Relaxed structures: P4/mcc NbTe4(100) on Fm-3m Pd(110)

2 cells of NbTe4(100) on 9 of Pd(110), with [010] along [1-11]; the film is strained by +3.9% and +3.1% in the plane and −0.8% along its normal. The learned potential PET-MAD placed the film on the substrate, for up to three pairs of terminations. DFT then relaxed up to 6 Å on each side of the interface, with the rest of the substrate held and the rest of the film rigid, and the same atoms of each slab alone.

The interface (8 Nb, 81 Pd and 32 Te atoms), relaxed in r2SCAN+rVV10:
121
Lattice="-5.5115 3.8972 0 -8.2673 -11.6917 0 0 0 35.84" pbc="T T F"
Pd -13.771 -7.794 6.539
Pd -11.015 -7.794 6.539
Pd -8.26 -7.795 6.539
Pd -11.015 -3.897 6.539
Pd -8.26 -3.897 6.539
Pd -5.504 -3.897 6.539
Pd -8.26 0 6.539
Pd -5.504 0 6.539
Pd -2.748 0 6.539
Pd -9.638 -9.742 7.808
Pd -12.394 -5.845 7.808
Pd -9.638 -5.845 7.808
Pd -6.882 -5.845 7.808
Pd -9.638 -1.948 7.808
Pd -6.882 -1.948 7.808
Pd -4.127 -1.948 7.808
Pd -6.882 1.949 7.808
Pd -4.127 1.949 7.808
Pd -13.772 -7.793 9.22
Pd -11.017 -7.793 9.22
Pd -8.261 -7.793 9.22
Pd -11.017 -3.895 9.22
Pd -8.261 -3.895 9.22
Pd -5.505 -3.895 9.22
Pd -8.261 0.002 9.22
Pd -5.505 0.002 9.22
Pd -2.749 0.002 9.22
Pd -9.644 -9.742 10.592
Pd -6.888 -9.742 10.592
Pd -9.644 -5.845 10.592
Pd -6.888 -5.845 10.592
Pd -4.133 -5.845 10.592
Pd -6.888 -1.948 10.592
Pd -4.133 -1.948 10.592
Pd -1.377 -1.948 10.592
Pd -4.133 1.95 10.592
Pd -11.023 -7.794 11.941
Pd -8.267 -7.794 11.941
Pd -5.512 -7.794 11.941
Pd -8.267 -3.897 11.941
Pd -5.512 -3.897 11.941
Pd -2.756 -3.897 11.941
Pd -5.511 0 11.941
Pd -2.756 0 11.941
Pd 0 0 11.941
Pd -9.654 -9.77 13.313
Pd -12.398 -5.865 13.326
Pd -9.647 -5.836 13.315
Pd -6.896 -5.827 13.309
Pd -4.149 -5.824 13.323
Pd -6.893 -1.935 13.334
Pd -6.887 1.932 13.325
Pd -4.125 1.929 13.345
Pd -4.13 -1.958 13.36
Pd -8.276 -7.809 14.633
Pd -11.017 -7.803 14.718
Pd -5.535 -7.782 14.68
Pd -5.514 -3.852 14.746
Pd -2.782 -3.904 14.735
Pd -8.259 -3.848 14.684
Pd -5.508 -0.023 14.722
Pd -2.764 -0.036 14.725
Pd -5.492 3.858 14.692
Pd -9.64 -9.791 15.998
Pd -9.657 -5.773 16.005
Pd -6.906 -5.824 16.012
Pd -6.918 1.906 16.04
Pd -12.381 -5.867 16.097
Pd -9.633 -1.989 16.071
Pd -6.888 -1.915 16.144
Pd -4.107 1.923 16.134
Pd -4.175 -1.948 16.203
Pd -8.263 -7.775 17.323
Pd -5.505 0 17.541
Pd -5.451 3.832 17.482
Pd -11.02 -7.801 17.606
Pd -5.517 -7.734 17.575
Pd -8.065 -3.811 17.602
Pd -3.084 -3.971 17.67
Pd -2.771 -0.026 17.663
Te -5.576 -4.946 18.035
Te -9.465 -9.785 18.633
Te -9.603 -5.728 18.612
Te -7.02 1.745 18.653
Pd -5.524 -2.498 18.83
Te -8.157 -1.915 19.554
Te -7.212 -7.483 19.675
Te -12.53 -8.067 19.885
Te -4.175 -0.508 19.91
Nb -5.087 -6.13 20.741
Nb -3.292 -3.315 20.815
Nb -1.461 -0.591 20.999
Nb -7.917 -9.688 21.135
Te -6.003 -3.624 21.394
Te -10.516 -5.086 21.554
Te -6.184 0.685 21.843
Te -10.507 -9.658 21.953
Te -7.236 -7.373 23.03
Te -9.029 -1.53 22.954
Te -3.205 -1.533 23.08
Te -13.343 -7.698 23.169
Te -9.429 -10.302 25.117
Te -11.182 -4.68 25.117
Te -5.295 -4.456 25.117
Te -7.049 1.165 25.117
Te -12.328 -8.251 26.368
Te -8.274 -6.733 26.365
Te -8.194 -2.405 26.368
Te -4.141 -0.887 26.365
Nb -7.546 -9.433 27.186
Nb -5.479 -6.514 27.184
Nb -3.412 -3.587 27.186
Nb -1.345 -0.668 27.184
Te -10.265 -9.711 28.296
Te -10.344 -5.274 28.296
Te -6.131 -3.865 28.296
Te -6.21 0.571 28.296
Te -8.072 -11.261 29.357
Te -7.019 -7.619 29.359
Te -3.939 -5.416 29.357
Te -2.885 -1.773 29.359

The strained slab of P4/mcc NbTe4(100) alone (8 Nb and 32 Te atoms), relaxed in r2SCAN+rVV10:
40
Lattice="-5.5115 3.8972 0 -8.2673 -11.6917 0 0 0 24" pbc="T T F"
Te -9.091 -10.528 6.724
Te -6.07 -8.36 6.697
Te -5.034 -4.788 6.725
Te -7.253 1.246 7.113
Te -12.372 -8.16 7.808
Te -8.274 -6.801 7.772
Te -8.359 -2.483 7.809
Te -4.029 -1.033 7.993
Nb -7.535 -9.389 8.888
Nb -5.589 -6.634 8.889
Nb -3.666 -3.879 8.979
Nb -1.225 -0.429 8.979
Te -10.275 -5.386 9.738
Te -6.217 0.514 9.665
Te -10.371 -9.552 9.778
Te -6.379 -3.907 9.779
Te -13.256 -7.524 11.044
Te -7.341 -7.461 11.029
Te -9.252 -1.862 11.044
Te -3.163 -1.644 10.966
Te -9.447 -10.358 13.095
Te -11.2 -4.737 13.094
Te -5.313 -4.512 13.095
Te -7.066 1.109 13.094
Te -12.345 -8.307 14.345
Te -8.292 -6.789 14.342
Te -8.212 -2.461 14.345
Te -4.158 -0.943 14.342
Nb -7.563 -9.489 15.163
Nb -5.496 -6.57 15.161
Nb -3.43 -3.644 15.163
Nb -1.363 -0.724 15.161
Te -10.283 -9.767 16.273
Te -10.361 -5.331 16.273
Te -6.149 -3.921 16.273
Te -6.228 0.515 16.273
Te -8.09 -11.318 17.334
Te -7.037 -7.675 17.336
Te -3.957 -5.472 17.334
Te -2.903 -1.829 17.336
